Au2CuVTe4 (P-42m)

This crystal was modelled from Ag2CuVTe4 (Cmm2; itself a constructed crystal) by replacing Ag by Au.

Structure relaxed by HSE06 in our DFT code. Relaxed separately: r2SCAN (our DFT code), r2SCAN+SOC (our DFT code) and the machine-learned potential PET-MAD-S 1.6.

Computing times, on virtual CPUs of a shared AMD EPYC server
Method | k-points | One run
HSE06 (our DFT code) | 4×4×4 | 1.8 min on 2 CPUs
r2SCAN (our DFT code) | 4×4×4 | 50 s on 1 CPU
OFR2 (VASP) | 4×4×4 | not given
r2SCAN+SOC (our DFT code) | 4×4×4 | 2.5 min on 6 CPUs
HISS (our DFT code) | 3×3×3 | 62 s on 2 CPUs
PET-MAD-S 1.6 | n/a | under 1 s on 1 CPU
One run is the wall time to compute the 8-atom cell from scratch, at fixed geometry with those k-points, plus any analysis of its bands, orbitals and charges, which differs between methods. Semilocal runs correct the energies, forces and stresses of HISS (our DFT code) for a coarse k-mesh, and a single run's time leaves them out.

A review of the runs doubts the band gap and harmonic-mean electron mass from HISS (our DFT code), as the k-points may have missed a band edge, or a crossing of bands.

Band gap (eV): HSE06 gives 0.88, r2SCAN gives 0.45, r2SCAN+SOC gives 0.43
Formation energy (eV/atom): HSE06 gives −0.284, r2SCAN gives −0.241, r2SCAN+SOC gives −0.238, PET-MAD-S 1.6 gives −0.241
Volume per atom (Å³): HSE06 gives 29.62, r2SCAN gives 28.79, r2SCAN+SOC gives 28.56, PET-MAD-S 1.6 gives 28.62
Bulk modulus (GPa): PET-MAD-S 1.6 gives 35
Harmonic-mean electron mass (m_e): r2SCAN gives 1.622
Harmonic-mean hole mass (m_e): r2SCAN gives 0.31
Shear modulus (GPa): PET-MAD-S 1.6 gives 16
Debye temperature from elasticity (K): PET-MAD-S 1.6 gives 159

In HSE06 the gap is indirect. Local-orbital WC in the program GPAW disagrees on the band gap, giving 0.17 eV.

At 0 K, HSE06 finds no imaginary vibration at the zone centre.

The crystal is tetragonal, P-42m (No. 111), with a = 6.235 Å, c = 6.096 Å. Its sites are V 1c (0, 0, 1/2); Cu 1a (0, 0, 0); Au 2f (0, 1/2, 1/2); Te 4n (0.234, 0.234, 0.754).